Relaxed surfaces of La3In (Pm-3m)

Miller indices refer to the conventional cell with roughly a = 5.1 Å. A slab's termination, or an adsorbate's site, needn't be the most stable one. Unless it was free, the lattice is the bulk crystal's, which may come from another functional.

A (111) slab with O added as an adsorbate (3 In, 9 La and 1 O atoms), relaxed in RPBE with the first 8 atoms held:
13
Lattice="7.2786 0 0 3.6393 6.3034 0 0 0 21.5829" pbc="T T F"
La 1.915 1.105 6.588
La 5.364 1.105 6.588
La 3.639 4.092 6.588
In 7.279 4.202 6.719
In 3.639 2.101 9.541
La 7.279 2.101 9.541
La 5.459 5.253 9.541
La 9.098 5.253 9.541
In 3.641 6.301 12.35
La 5.484 3.129 12.667
La 9.109 3.178 12.666
La 7.251 6.29 12.666
O 7.285 4.195 13.572

A (111) slab with O added as an adsorbate (3 In, 9 La and 1 O atoms), relaxed in RPBE with the first 8 atoms held:
13
Lattice="7.2786 0 0 3.6393 6.3034 0 0 0 21.5829" pbc="T T F"
La 1.915 1.105 6.588
La 5.364 1.105 6.588
La 3.639 4.092 6.588
In 7.279 4.202 6.719
In 3.639 2.101 9.541
La 7.279 2.101 9.541
La 5.459 5.253 9.541
La 9.098 5.253 9.541
In 3.641 6.298 12.425
La 3.871 0.042 12.715
La 1.737 2.914 12.714
La 5.296 3.319 12.696
O 3.63 2.096 13.666

A (111) slab with CO added as an adsorbate (1 C, 3 In, 9 La and 1 O atoms), relaxed in RPBE with the first 8 atoms held:
14
Lattice="7.2786 0 0 3.6393 6.3034 0 0 0 21.5829" pbc="T T F"
La 1.915 1.105 6.588
La 5.364 1.105 6.588
La 3.639 4.092 6.588
In 7.279 4.202 6.719
In 3.639 2.101 9.541
La 7.279 2.101 9.541
La 5.459 5.253 9.541
La 9.098 5.253 9.541
In 10.866 6.275 12.238
La 5.475 3.162 12.602
La 3.659 0.158 12.776
La 1.966 3.09 12.778
C 3.954 2.282 14.033
O 2.887 1.665 14.544

A (111) slab with CO added as an adsorbate (1 C, 3 In, 9 La and 1 O atoms), relaxed in RPBE with the first 8 atoms held:
14
Lattice="7.2786 0 0 3.6393 6.3034 0 0 0 21.5829" pbc="T T F"
La 1.915 1.105 6.588
La 5.364 1.105 6.588
La 3.639 4.092 6.588
In 7.279 4.202 6.719
In 3.639 2.101 9.541
La 7.279 2.101 9.541
La 5.459 5.253 9.541
La 9.098 5.253 9.541
In 7.231 0.028 12.259
La 1.821 3.151 12.755
La 5.531 3.171 12.873
La 7.298 6.231 12.873
C 7.493 4.079 14.074
O 6.381 4.72 14.509

A (111) slab (3 In and 9 La atoms), relaxed in RPBE with the first 8 atoms held:
12
Lattice="7.2786 0 0 3.6393 6.3034 0 0 0 21.5829" pbc="T T F"
La 1.915 1.105 6.588
La 5.364 1.105 6.588
La 3.639 4.092 6.588
In 7.279 4.202 6.719
In 3.639 2.101 9.541
La 7.279 2.101 9.541
La 5.459 5.253 9.541
La 9.098 5.253 9.541
In 0.004 0.002 12.38
La 3.645 0.097 12.494
La 1.907 3.108 12.494
La 5.377 3.104 12.496
